Relaxed surfaces of Tl2Ba5Mn5S12O48 (P1)

Miller indices refer to the conventional cell with roughly a = 7.8 Å, b = 10.0 Å, c = 13.3 Å, alpha = 100.9°, beta = 90.0°, gamma = 90.1°. A slab's termination, or an adsorbate's site, needn't be the most stable one. Unless it was free, the lattice is the bulk crystal's, which may come from another functional.

A (1-10) slab (10 Ba, 10 Mn, 96 O, 24 S and 4 Tl atoms, net moment 10.1 μB), relaxed in r2SCAN+U with the first 58 atoms held:
144
Lattice="12.6945 0 0 -1.9877 13.1259 0 0 0 29.4733" pbc="T T F"
O 0.065 7.686 12.487
O 9.974 1.949 12.806
O 5.564 3.04 12.799
O 4.99 6.03 12.769
O 8.492 12.306 12.783
O 0.806 10.635 12.932
O 5.217 0.649 13.09
Mn 6.752 4.859 13.221
S 3.602 6.313 13.154
S 9.882 3.349 13.31
Ba 0.377 4.891 13.274
O 8.304 8.927 13.283
O 10.782 12.071 13.47
O 8.497 3.658 13.682
O 3.484 7.711 13.661
O 7.963 6.57 13.752
O 3.052 10.6 13.823
O 0.677 1.934 14.021
S 1.634 10.786 14.148
O 3.13 5.351 14.176
Mn 4.766 9.297 14.246
O 8.223 0.214 14.337
S 7.893 7.927 14.306
Ba 11.096 9.256 14.284
O 10.78 3.442 14.484
O 2.994 1.907 14.564
O 1.394 12.194 14.641
O 6.529 8.226 14.804
O 6.009 10.981 14.891
O 11.497 6.49 15.003
S 1.622 2.142 15.141
O 1.17 9.829 15.165
Tl 4.77 0.72 15.264
Ba 11.076 0.735 15.264
O 6.279 4.68 15.341
S 5.918 12.359 15.39
O 8.823 8.074 15.452
O 1.507 3.526 15.618
O 1.064 6.38 15.76
O 6.16 2.315 15.912
O 4.545 12.61 15.949
O 9.435 11.015 16.008
O 1.346 1.167 16.206
S -0.33 6.64 16.196
Mn 2.77 5.218 16.293
Tl 9.12 5.234 16.264
S 5.842 3.734 16.366
O 4.387 9.187 16.385
O 6.857 12.533 16.52
O 4.4 3.841 16.63
O -0.467 8.041 16.669
O -0.981 10.816 16.735
O 4.045 6.846 16.965
O 9.428 2.366 17.131
O -0.724 5.689 17.244
S 10.345 11.152 17.174
Ba 7.183 9.602 17.278
Mn 0.773 9.659 17.31
O 10.627 1.731 8.299
O 8.182 1.86 8.346
O 2.233 12.485 8.275
Tl 10.564 12.977 8.484
O 7.116 5.907 8.968
O 1.569 10.243 8.962
S 9.433 1.846 9.109
O 1.458 4.16 9.223
S 1.577 11.668 9.311
Ba 4.55 13.07 9.331
O 0.217 12.167 9.611
O 1.126 1.778 9.69
O 9.41 5.857 9.794
O 5.101 10.244 9.838
O 9.479 3.166 9.888
O 9.336 0.73 10.104
S 7.944 6.076 10.124
S 0.989 3.162 10.163
Tl 4.073 4.476 10.207
O -0.338 8.345 10.195
Mn 10.699 4.553 10.311
O -0.482 3.388 10.506
O 7.867 7.551 10.516
O 2.381 11.814 10.595
O 7.322 10.158 10.828
O -0.801 6.067 10.934
O 4.696 1.688 10.985
S 5.855 10.377 11.085
Ba 2.367 9.1 11.188
O 10.312 12.845 11.235
O 7.564 5.233 11.252
S -0.813 7.537 11.287
Mn 8.808 8.983 11.316
O 1.725 3.261 11.463
O 6.986 1.441 11.633
O 5.706 11.777 11.564
O 10.48 7.907 11.722
O 9.918 10.535 11.831
Ba 2.297 0.39 11.959
O 2.721 6.212 11.958
S 5.627 1.742 12.135
O 5.337 9.435 12.097
Mn 8.793 0.37 12.169
O 10.388 4.341 12.328
S 9.856 11.98 12.316
S 3.914 8.248 17.423
O 4.398 0.683 17.485
O 6.573 3.922 17.636
O 11.741 2.104 17.716
O 10.291 12.54 17.674
O 2.523 8.546 17.819
O 2.01 11.413 17.773
O 7.438 6.892 18.059
O 9.854 10.219 18.229
Mn 0.856 1.17 18.255
S 10.392 2.466 18.271
O 2.323 5.108 18.324
S 1.887 12.747 18.416
Ba 7.472 0.84 18.484
O 4.752 8.395 18.646
O 10.431 3.847 18.787
O 0.496 13.029 18.776
O 1.826 2.824 18.998
O 5.962 11.252 19.01
Ba 5.074 5.544 19.211
O 9.548 6.493 19.216
O 9.974 1.524 19.31
Mn 11.527 5.617 19.293
O 0.289 9.726 19.334
S 8.158 6.944 19.362
S 1.905 4.225 19.469
O 2.775 12.756 19.598
O 8.157 8.396 19.76
O 0.592 4.663 19.97
O -0.448 7.498 19.977
Ba 3.052 10.114 20.227
Mn 9.428 9.909 20.29
O 7.412 6.16 20.351
O 2.96 4.36 20.48
S -0.177 8.856 20.466
S 6.33 11.392 20.473
O 7.783 11.08 20.624
O 6.064 12.782 20.843
O 11.261 9.452 21.017
O 5.505 10.445 21.239
O 0.891 8.884 21.467

A (1-10) slab (10 Ba, 10 Mn, 96 O, 24 S and 4 Tl atoms, net moment 10.7 μB), relaxed in r2SCAN+U with the first 78 atoms held:
144
Lattice="12.6945 0 0 -1.9877 13.1259 0 0 0 31.2646" pbc="T T F"
O 0.065 7.686 12.487
O 9.974 1.949 12.806
O 5.564 3.04 12.799
O 4.99 6.03 12.769
O 8.492 12.306 12.783
O 0.806 10.635 12.932
O 5.217 0.649 13.09
Mn 6.752 4.859 13.221
S 3.602 6.313 13.154
S 9.882 3.349 13.31
Ba 0.377 4.891 13.274
O 8.304 8.927 13.283
O 10.782 12.071 13.47
O 8.497 3.658 13.682
O 3.484 7.711 13.661
O 7.963 6.57 13.752
O 3.052 10.6 13.823
O 0.677 1.934 14.021
S 1.634 10.786 14.148
O 3.13 5.351 14.176
Mn 4.766 9.297 14.246
O 8.223 0.214 14.337
S 7.893 7.927 14.306
Ba 11.096 9.256 14.284
O 10.78 3.442 14.484
O 2.994 1.907 14.564
O 1.394 12.194 14.641
O 6.529 8.226 14.804
O 6.009 10.981 14.891
O 11.497 6.49 15.003
S 1.622 2.142 15.141
O 1.17 9.829 15.165
Tl 4.77 0.72 15.264
Ba 11.076 0.735 15.264
O 6.279 4.68 15.341
S 5.918 12.359 15.39
O 8.823 8.074 15.452
O 1.507 3.526 15.618
O 1.064 6.38 15.76
O 6.16 2.315 15.912
O 4.545 12.61 15.949
O 9.435 11.015 16.008
O 1.346 1.167 16.206
S -0.33 6.64 16.196
Mn 2.77 5.218 16.293
Tl 9.12 5.234 16.264
S 5.842 3.734 16.366
O 4.387 9.187 16.385
O 6.857 12.533 16.52
O 4.4 3.841 16.63
O -0.467 8.041 16.669
O -0.981 10.816 16.735
O 4.045 6.846 16.965
O 9.428 2.366 17.131
O -0.724 5.689 17.244
S 10.345 11.152 17.174
Ba 7.183 9.602 17.278
Mn 0.773 9.659 17.31
S 3.939 8.247 17.432
O 4.376 0.668 17.479
O 6.598 3.91 17.619
O 10.278 12.553 17.647
O 11.741 2.172 17.72
O 2.017 11.405 17.799
O 2.559 8.56 17.863
O 7.468 6.926 18.104
S 10.39 2.468 18.244
O 9.881 10.223 18.229
Mn 0.8 1.063 18.323
Ba 7.156 1.088 18.314
O 2.46 5.016 18.407
S 1.932 12.723 18.438
O 4.835 8.406 18.608
O 2.05 2.668 18.927
O 10.334 3.76 18.92
O 9.76 6.749 18.89
O 0.567 13.026 18.904
O 5.576 11.354 19.053
O 10.396 1.601 8.165
O 2.103 12.461 8.276
O 7.99 1.928 8.46
Tl 10.434 12.878 8.597
O -0.475 3.672 8.973
O 1.437 10.222 8.958
S 9.306 1.823 9.086
S 1.455 11.638 9.311
Ba 4.405 13.056 9.361
O 1.132 1.861 9.476
O 1.875 4.186 9.514
O 0.097 12.15 9.63
S 0.819 3.258 9.718
O 9.522 3.169 9.828
O 4.805 10.169 9.83
O 9.264 0.739 10.114
O -0.277 8.225 10.161
Mn 11.114 3.964 10.47
O 7.066 9.711 10.564
O 2.26 11.792 10.595
O 4.693 1.655 10.993
O -0.826 5.999 10.98
S 5.727 10.231 10.97
O 0.214 3.359 11.146
Ba 2.329 8.973 11.138
S -0.798 7.465 11.274
Mn 8.832 9.091 11.31
O 10.311 13.112 11.345
O 5.847 11.657 11.38
O 6.991 1.434 11.647
O 10.493 7.887 11.641
O 9.974 10.741 11.644
Ba 2.365 0.247 12.004
O 2.699 6.205 11.991
S 5.62 1.743 12.128
O 5.189 9.42 12.085
Mn 8.76 0.297 12.167
O 10.368 4.304 12.251
S 9.878 12.082 12.296
O 10.007 1.448 19.221
Mn 11.461 5.538 19.236
S 8.339 6.927 19.306
O 0.179 9.474 19.311
S 1.92 4.061 19.427
Ba 5.105 5.734 19.526
O 2.886 12.771 19.559
O 0.49 4.379 19.708
O 8.2 8.318 19.874
O 7.787 11.206 20.048
O -0.405 7.245 20.138
O 7.891 5.925 20.251
Mn 9.335 9.932 20.253
S 6.335 11.585 20.324
S -0.279 8.692 20.484
Ba 3.294 9.965 20.452
O 2.732 4.239 20.636
O 6.253 13.001 20.655
O 11.08 9.213 20.915
O 3.292 7.218 21.006
O 5.788 10.714 21.362
O 0.689 8.844 21.563
O 5.424 6.714 21.995
Tl 1.164 5.925 22.313
S 4.101 7.295 22.29
O 4.192 8.711 22.666
O 3.423 6.518 23.339

A (1-11) slab (10 Ba, 10 Mn, 96 O, 24 S and 4 Tl atoms, net moment 10 μB), relaxed in r2SCAN+U with the first 55 atoms held:
144
Lattice="12.6945 0 0 5.937 13.8344 0 0 0 27.8919" pbc="T T F"
O 6.727 5.29 11.88
O 4.658 0.651 11.963
O 6.971 0.216 12.406
Mn 12.691 8.143 12.442
Tl 4.35 3.607 12.455
Mn 10.694 3.579 12.474
O 8.989 4.857 12.51
O 14.453 6.936 12.469
Ba 6.326 8.089 12.459
O 16.417 11.489 12.462
Ba 8.324 12.816 12.459
Mn 14.662 12.789 12.456
O 10.977 9.498 12.64
S 5.621 0.25 13.006
S 7.595 4.897 13.016
O 4.054 6.512 12.983
S 9.559 9.521 13.013
O 6.012 10.974 12.974
O 1.828 1.819 13.084
O 11.154 12.67 13.387
O 7.201 3.581 13.534
O 9.095 8.213 13.503
O 9.974 0.127 13.708
O 11.969 4.742 13.797
O 13.934 9.368 13.766
O 7.458 5.944 14.06
O 9.319 10.566 14.079
O 5.564 1.109 14.184
O 10.385 2.463 14.28
O 12.312 7.098 14.312
O 14.16 11.728 14.314
S 9.882 1.159 14.779
S 11.863 5.791 14.835
O 4.665 8.904 14.783
S 13.842 10.383 14.823
O 6.614 13.41 14.791
O 2.698 4.31 14.854
O 8.497 1.272 15.25
Ba 15.108 7.075 15.297
O 6.944 8.404 15.346
O 8.931 13.146 15.266
Mn 6.752 2.553 15.367
Ba 13.072 2.558 15.429
O 10.484 5.881 15.361
Mn 8.698 7.111 15.351
O 12.469 10.36 15.436
Tl 10.707 11.772 15.368
Ba 17.013 11.786 15.375
O 4.99 3.803 15.48
O 10.78 0.723 15.874
S 5.575 8.51 15.889
O 14.781 10.039 15.914
S 7.559 13.101 15.887
S 3.602 3.887 15.95
O 12.759 5.413 15.961
O 5.124 2.253 7.876
O 7.159 6.947 8.008
O 9.452 11.364 8.182
O 5.524 4.6 8.397
O 7.617 9.27 8.596
O 9.654 13.719 8.736
S 4.907 3.343 8.824
O 3.421 3.546 9.014
S 7.064 7.996 9.018
O 12.703 10.951 8.958
Tl 5.919 13.601 8.962
O 10.628 6.272 9.057
S 9.318 12.38 9.228
O 14.969 10.272 9.448
O 8.467 2.113 9.484
Ba 7.979 4.859 9.467
O 5.624 8.142 9.47
Ba 6.173 0.265 9.594
O 12.926 5.661 9.557
Ba 10.257 9.293 9.562
O 10.861 1.702 9.683
Mn 14.678 4.642 9.848
Mn 4.013 9.329 9.767
O 7.952 12.37 9.828
S 13.611 10.521 10.018
O 5.509 2.935 10.136
S 11.558 5.853 10.111
O 7.814 7.519 10.246
S 9.569 1.563 10.302
O 10.258 12.025 10.358
O 13.097 9.261 10.621
O 9.225 0.178 10.677
O 11.086 4.567 10.692
O 3.218 6.056 10.74
O 5.211 10.666 10.729
O 1.166 1.354 10.813
O 13.685 11.583 11.052
O 11.57 6.899 11.163
O 16.222 8.317 11.521
O 9.534 2.378 11.618
O 14.148 3.653 11.551
O 5.536 12.895 11.596
S 1.025 2.274 11.928
S 3.128 6.943 11.918
O 8.721 9.897 11.864
S 5.113 11.538 11.933
O 12.302 2.36 12.425
O 5.1 7.208 16.418
O 9.649 8.691 16.359
O 7.346 11.743 16.407
O 3.113 2.575 16.451
O 7.801 4.014 16.57
O 12.09 12.943 16.601
O 1.522 0.295 16.943
O 5.506 9.541 16.941
O 3.495 4.896 17.045
O 8.106 6.364 17.094
O 6.278 1.457 17.24
O 10.419 10.738 17.375
S 5.941 0.116 17.723
S 7.9 4.985 17.664
O 14.012 7.689 17.701
S 9.789 9.383 17.651
O 12.616 3.232 17.869
O 17.974 12.391 17.945
O 4.496 0.079 18.114
Mn 2.934 1.36 18.133
Mn 4.863 6.042 18.145
O 15.854 11.304 18.148
Mn 6.714 10.731 18.17
O 8.473 9.616 18.294
Ba 13.291 10.58 18.256
O 6.614 5.054 18.429
O 10.703 8.661 18.541
O 9.018 4.683 18.555
Ba 11.693 5.751 18.556
Tl 9.788 1.189 18.809
O 12.721 13.481 18.815
O 3.39 7.191 18.901
S 17.001 11.799 18.95
S 14.638 7.531 19.071
O 1.731 2.446 19.297
S 12.943 2.711 19.254
O 12.23 1.46 19.488
O 5.115 10.689 19.548
O 13.936 6.452 19.765
O 14.513 8.817 19.764
O 16.565 12.764 19.938
O 12.584 3.776 20.186

A (1-11) slab (10 Ba, 10 Mn, 96 O, 24 S and 4 Tl atoms, net moment 9.6 μB), relaxed in r2SCAN+U with the first 55 atoms held:
144
Lattice="12.6945 0 0 5.937 13.8344 0 0 0 27.8919" pbc="T T F"
O 6.727 5.29 11.88
O 4.658 0.651 11.963
O 6.971 0.216 12.406
Mn 12.691 8.143 12.442
Tl 4.35 3.607 12.455
Mn 10.694 3.579 12.474
O 8.989 4.857 12.51
O 14.453 6.936 12.469
Ba 6.326 8.089 12.459
O 16.417 11.489 12.462
Ba 8.324 12.816 12.459
Mn 14.662 12.789 12.456
O 10.977 9.498 12.64
S 5.621 0.25 13.006
S 7.595 4.897 13.016
O 4.054 6.512 12.983
S 9.559 9.521 13.013
O 6.012 10.974 12.974
O 1.828 1.819 13.084
O 11.154 12.67 13.387
O 7.201 3.581 13.534
O 9.095 8.213 13.503
O 9.974 0.127 13.708
O 11.969 4.742 13.797
O 13.934 9.368 13.766
O 7.458 5.944 14.06
O 9.319 10.566 14.079
O 5.564 1.109 14.184
O 10.385 2.463 14.28
O 12.312 7.098 14.312
O 14.16 11.728 14.314
S 9.882 1.159 14.779
S 11.863 5.791 14.835
O 4.665 8.904 14.783
S 13.842 10.383 14.823
O 6.614 13.41 14.791
O 2.698 4.31 14.854
O 8.497 1.272 15.25
Ba 15.108 7.075 15.297
O 6.944 8.404 15.346
O 8.931 13.146 15.266
Mn 6.752 2.553 15.367
Ba 13.072 2.558 15.429
O 10.484 5.881 15.361
Mn 8.698 7.111 15.351
O 12.469 10.36 15.436
Tl 10.707 11.772 15.368
Ba 17.013 11.786 15.375
O 4.99 3.803 15.48
O 10.78 0.723 15.874
S 5.575 8.51 15.889
O 14.781 10.039 15.914
S 7.559 13.101 15.887
S 3.602 3.887 15.95
O 12.759 5.413 15.961
O 5.123 2.271 7.856
O 7.173 6.921 8.023
O 9.448 11.357 8.176
O 5.574 4.586 8.462
O 7.621 9.252 8.586
O 9.639 13.713 8.721
S 4.904 3.338 8.828
O 3.416 3.584 8.961
O 10.659 6.333 9.035
S 7.073 7.98 9.02
O 12.721 10.975 8.987
Tl 5.905 13.635 8.958
S 9.308 12.374 9.221
O 8.417 2.07 9.443
Ba 8.053 4.847 9.498
O 5.628 8.13 9.465
O 14.98 10.275 9.472
Ba 6.173 0.254 9.587
O 12.939 5.675 9.561
Ba 10.262 9.286 9.565
O 10.807 1.659 9.653
Mn 14.679 4.644 9.84
Mn 4.023 9.323 9.767
O 7.943 12.36 9.817
S 13.62 10.512 10.041
S 11.563 5.872 10.097
O 5.432 2.875 10.15
S 9.516 1.536 10.285
O 7.82 7.521 10.255
O 10.25 12.027 10.351
O 11.058 4.587 10.641
O 13.097 9.235 10.603
O 9.173 0.144 10.657
O 3.217 6.05 10.742
O 5.212 10.659 10.731
O 1.19 1.333 10.811
O 13.685 11.536 11.112
O 11.574 6.897 11.171
O 14.164 3.637 11.53
O 16.223 8.313 11.516
O 9.483 2.366 11.568
O 5.535 12.892 11.591
S 1.033 2.263 11.918
S 3.127 6.94 11.918
O 8.722 9.9 11.863
S 5.113 11.536 11.932
O 12.309 2.352 12.393
O 5.099 7.21 16.421
O 9.637 8.704 16.374
O 7.345 11.74 16.403
O 3.113 2.574 16.452
O 7.793 4.006 16.579
O 12.091 12.945 16.6
O 1.52 0.29 16.947
O 5.507 9.544 16.94
O 3.495 4.896 17.046
O 8.117 6.354 17.108
O 6.282 1.459 17.238
O 10.413 10.754 17.381
S 5.943 0.118 17.721
S 7.896 4.978 17.673
O 14.007 7.704 17.695
S 9.783 9.4 17.661
O 12.599 3.227 17.866
O 17.985 12.373 17.957
O 4.497 0.085 18.114
Mn 2.933 1.363 18.133
Mn 4.861 6.042 18.147
Mn 6.714 10.743 18.16
O 15.86 11.293 18.162
O 8.469 9.638 18.311
Ba 13.282 10.569 18.255
O 6.607 5.051 18.434
Ba 11.671 5.745 18.544
O 9.008 4.663 18.569
O 10.698 8.682 18.554
Tl 9.771 1.19 18.798
O 12.723 13.484 18.814
O 3.38 7.189 18.895
S 17.008 11.783 18.964
S 14.628 7.529 19.064
S 12.928 2.706 19.25
O 1.717 2.44 19.29
O 12.215 1.455 19.485
O 5.128 10.67 19.552
O 13.922 6.443 19.744
O 14.503 8.808 19.771
O 16.582 12.749 19.952
O 12.571 3.77 20.183

A (11-1) slab (10 Ba, 10 Mn, 96 O, 24 S and 4 Tl atoms, net moment 9.9 μB), relaxed in r2SCAN+U with the first 56 atoms held:
144
Lattice="12.7237 0 0 5.9587 13.825 0 0 0 27.5953" pbc="T T F"
S 2.324 4.429 11.894
S 4.256 9.07 11.898
S 6.3 13.663 11.882
O 15.988 7.979 12.036
O 18 12.605 12.026
O 14.065 3.388 12.226
Ba 5.551 3.081 12.332
Mn 11.905 3.054 12.333
Tl 7.542 7.694 12.312
Mn 13.877 7.677 12.322
Ba 9.482 12.192 12.36
Mn 15.881 12.238 12.353
O 9.74 2.709 12.493
O 13.741 11.952 12.62
O 11.789 7.327 12.673
S 8.76 1.65 12.786
S 10.786 6.239 12.779
S 12.728 10.888 12.779
O 3.247 4.665 13.063
O 5.002 9.26 13.149
O 7.101 13.799 13.115
O 9.419 0.389 13.152
O 11.452 4.959 13.151
O 13.362 9.61 13.175
O 7.108 5.056 13.698
O 5.264 0.486 13.772
O 9.202 9.684 13.76
O 7.886 2.085 13.897
O 9.868 6.584 13.89
O 11.8 11.294 13.868
O 3.589 2.102 14.299
O 14.112 6.891 14.32
O 11.913 2.503 14.447
O 7.605 11.341 14.409
O 15.901 11.778 14.439
O 5.454 6.616 14.588
S 4.283 0.861 14.812
S 6.265 5.431 14.848
S 8.253 10.073 14.831
O 7.255 9.016 15.043
O 9.255 13.602 14.954
O 5.359 4.233 15.075
Tl 3.147 4.096 15.235
Ba 9.498 4.097 15.192
Mn 5.137 8.708 15.235
Ba 11.438 8.728 15.215
Mn 7.113 13.253 15.224
Ba 13.528 13.221 15.29
O 15.724 8.327 15.433
O 17.725 13.056 15.436
O 13.648 3.857 15.49
S 14.736 7.262 15.598
S 16.753 11.949 15.641
S 12.733 2.67 15.659
O 0.795 1.468 15.963
O 4.733 10.703 15.967
O 15.015 13.064 7.98
O 13.826 7.508 8.073
O 12.795 4.27 8.272
O 7.299 4.312 8.508
O 16.07 10.942 8.523
O 12.264 9.296 8.638
O 7.888 9.692 8.597
O 11.132 2.575 8.689
O 3.648 0.758 8.796
O 10.431 4.877 8.802
O 5.779 6.186 8.829
Tl 8.366 1.783 8.891
S 11.596 3.918 9.031
S 15.233 12.071 9.013
S 12.912 8.06 9.069
S 6.928 5.416 9.358
O 8.085 6.442 9.407
Ba 3.344 6.854 9.447
O 11.867 7.026 9.398
O 9.876 10.854 9.376
Mn 9.984 6.63 9.491
Mn 11.954 11.242 9.502
O 13.944 11.544 9.536
Ba 1.499 2.054 9.557
Ba 5.679 11.097 9.63
S 8.875 9.804 9.663
O 5.587 1.749 9.883
O 9.614 8.524 9.922
S 4.55 0.718 9.966
O 11.107 13.184 10.132
O 15.975 12.682 10.182
O 13.714 8.279 10.316
O 11.96 3.965 10.477
O 7.181 13.267 10.748
O 3.17 4.006 10.752
O 6.642 5.021 10.755
O 5.156 8.688 10.777
O 8.174 10.191 10.928
O 3.717 0.982 11.195
O 12.448 1.136 11.525
O 14.406 5.701 11.527
O 10.021 6.092 11.536
O 16.312 10.328 11.527
O 7.894 1.465 11.615
O 11.908 10.715 11.565
O 7.138 5.598 16.037
O 4.975 1.142 16.083
O 9.064 10.295 16.07
O 2.675 6.044 16.212
O 13.702 7.646 16.59
O 8.903 1.485 16.677
O 10.844 6.167 16.741
O 12.42 10.66 16.722
O 11.86 2.993 16.827
O 15.877 12.336 16.79
O 7.101 12.692 17.234
O 2.993 3.398 17.32
O 5.326 8.162 17.279
O 10.21 8.253 17.74
O 8.237 3.53 17.756
O 11.973 12.749 17.751
Ba 11.47 0.439 17.998
S 8.369 2.049 17.96
Ba 13.423 5.234 18.012
S 10.326 6.757 18.014
O 7.53 8.789 18.022
S 12.08 11.28 18.021
O 5.055 4.455 18.114
Mn 7.037 5.281 18.129
Mn 9.075 9.878 18.13
Mn 4.999 0.718 18.17
Tl 15.721 9.701 18.213
O 7.054 1.477 18.272
O 9.028 6.208 18.371
O 9.101 13.487 18.368
S 3.86 3.718 18.546
S 6.164 8.328 18.496
O 10.727 10.803 18.502
S 7.84 12.763 18.527
O 9.358 1.764 19.012
O 13.064 10.995 19.037
O 8.117 11.341 18.962
O 4.233 2.422 19.141
O 11.333 6.545 19.059
O 6.361 6.998 19.109
O 2.989 4.503 19.42
O 5.558 9.277 19.404
O 6.94 13.379 19.499

A (110) slab (10 Ba, 10 Mn, 96 O, 24 S and 4 Tl atoms, net moment 10 μB), relaxed in r2SCAN+U with the first 66 atoms held:
144
Lattice="12.7237 0 0 -1.977 13.1275 0 0 0 29.8194" pbc="T T F"
O 1.933 2.103 12.225
Ba -0.415 12.424 12.295
Tl 5.958 12.404 12.333
O 8.17 12.598 12.25
O -0.723 9.48 12.386
O 3.736 12.077 12.457
S 11.052 0.646 12.576
O 6.177 2.189 12.747
O 9.79 4.831 12.742
O 10.242 1.824 12.866
O 5.426 5.134 12.92
S 4.793 6.455 13.13
O 10.064 8.328 13.212
O 1.933 10.732 13.25
Ba 1.546 7.81 13.329
Mn 7.945 7.855 13.344
O 1.266 4.942 13.478
O 5.805 7.48 13.457
S 11.088 9.341 13.55
O 11.925 0.277 13.711
O 10.458 10.657 13.799
O 5.876 10.889 14.006
O 7.477 0.592 14.051
S 6.8 1.957 14.058
O 12.043 3.776 14.334
O 3.865 6.339 14.286
O 3.191 0.393 14.391
O 7.788 2.986 14.379
Ba 3.502 3.441 14.361
Mn 9.925 3.414 14.371
S 0.317 4.817 14.61
O -0.835 8.918 14.717
O -0.33 6.141 14.792
O 7.442 9.274 14.934
O 7.966 6.52 15.012
O 5.762 1.862 15.099
S 6.783 10.567 15.161
O 7.763 11.647 15.367
Mn 9.928 12.027 15.376
Ba 3.574 12.052 15.386
O -0.636 12.374 15.427
O 3.287 9.087 15.532
S 2.324 0.327 15.589
O 1.681 1.632 15.791
O 1.111 4.467 15.813
O 9.521 4.882 15.908
O 10.05 1.969 15.981
S 8.817 6.143 16.166
O 1.32 7.93 16.28
Ba 5.592 7.439 16.413
Mn -0.823 7.497 16.368
O 5.909 10.467 16.351
O 5.17 4.657 16.488
O 9.79 7.226 16.47
S 2.306 8.965 16.631
O 3.247 0.023 16.742
O 1.613 10.305 16.719
O 11.452 0.247 16.951
O 9.936 10.599 17.029
S 10.786 1.56 17.183
O 3.264 3.449 17.284
O 7.928 6.015 17.347
Mn 1.153 3.052 17.407
Tl 7.542 3.072 17.406
O 7.108 0.093 17.485
O -1.182 9.001 17.932
O 10.671 12.295 8.082
O 7.979 0.935 8.332
O -0.815 10.215 8.455
O 0.187 7.285 8.662
S -1.181 11.522 8.978
O 0.044 12.34 9.306
O 4.036 13.053 9.329
Ba 8.398 12.657 9.379
S 7.052 0.992 9.45
O 2.384 7.927 9.483
Mn 2.021 12.818 9.518
O 6.391 2.293 9.633
O 8.173 9.777 9.614
O 1.678 5.612 9.658
S 1.21 6.989 9.662
O 2.335 2.504 9.851
O 6.043 8.704 10.039
Ba 10.839 8.257 10.136
O 10.806 11.33 10.28
Mn 4.099 8.265 10.412
O 10.062 5.534 10.451
S 7.037 9.685 10.539
O 6.367 11.053 10.538
O 7.913 0.72 10.683
Tl 0 3.97 10.95
O 2.077 11.205 10.894
O 0.591 7.311 11.008
O 3.657 0.898 11.115
S 2.941 2.232 11.133
O 8.064 4.289 11.109
Mn 6.105 3.648 11.284
O 11.88 0.827 11.368
O 3.934 3.276 11.534
S 9.084 5.292 11.526
O 8.373 6.581 11.773
O 3.994 6.849 11.937
O 7.463 9.389 11.902
O 3.653 9.689 11.923
S 2.851 10.916 12.112
O 11.79 2.586 17.58
S 4.241 4.503 17.622
O 3.573 5.826 17.835
O 2.998 8.669 17.902
O -0.394 6.153 17.956
S 10.685 10.149 18.219
O 3.277 11.913 18.3
O 9.89 1.371 18.358
Ba 7.337 11.675 18.432
Tl 0.983 11.786 18.439
O -1.148 11.29 18.713
S 4.243 13.042 18.669
O 1.738 1.492 18.775
O 6.49 7.852 18.784
O 5.391 1.126 18.852
O 4.976 4.175 18.862
O 0.695 4.343 19.137
S 0.097 5.712 19.26
O 9.705 9.865 19.281
Mn 3.051 7.156 19.359
O 8.911 4.072 19.66
Ba 8.923 6.9 19.727
O 1.136 6.639 19.789
O 5.884 9.944 19.818
O 5.04 12.707 19.828
S 5.984 8.501 20.048
S 2.108 1.263 20.184
Mn 5.131 2.621 20.226
O 11.697 5.621 20.219
Ba 11.365 2.858 20.331
O 4.627 7.928 20.341
O 0.725 12.986 20.269
O 3.169 2.201 20.637
O 7.006 3.042 20.799
O 0.942 1.374 21.049
S 8.251 3.844 21.001
O 6.926 8.161 21.109
O 7.939 5.156 21.564
O 9.192 3.063 21.819
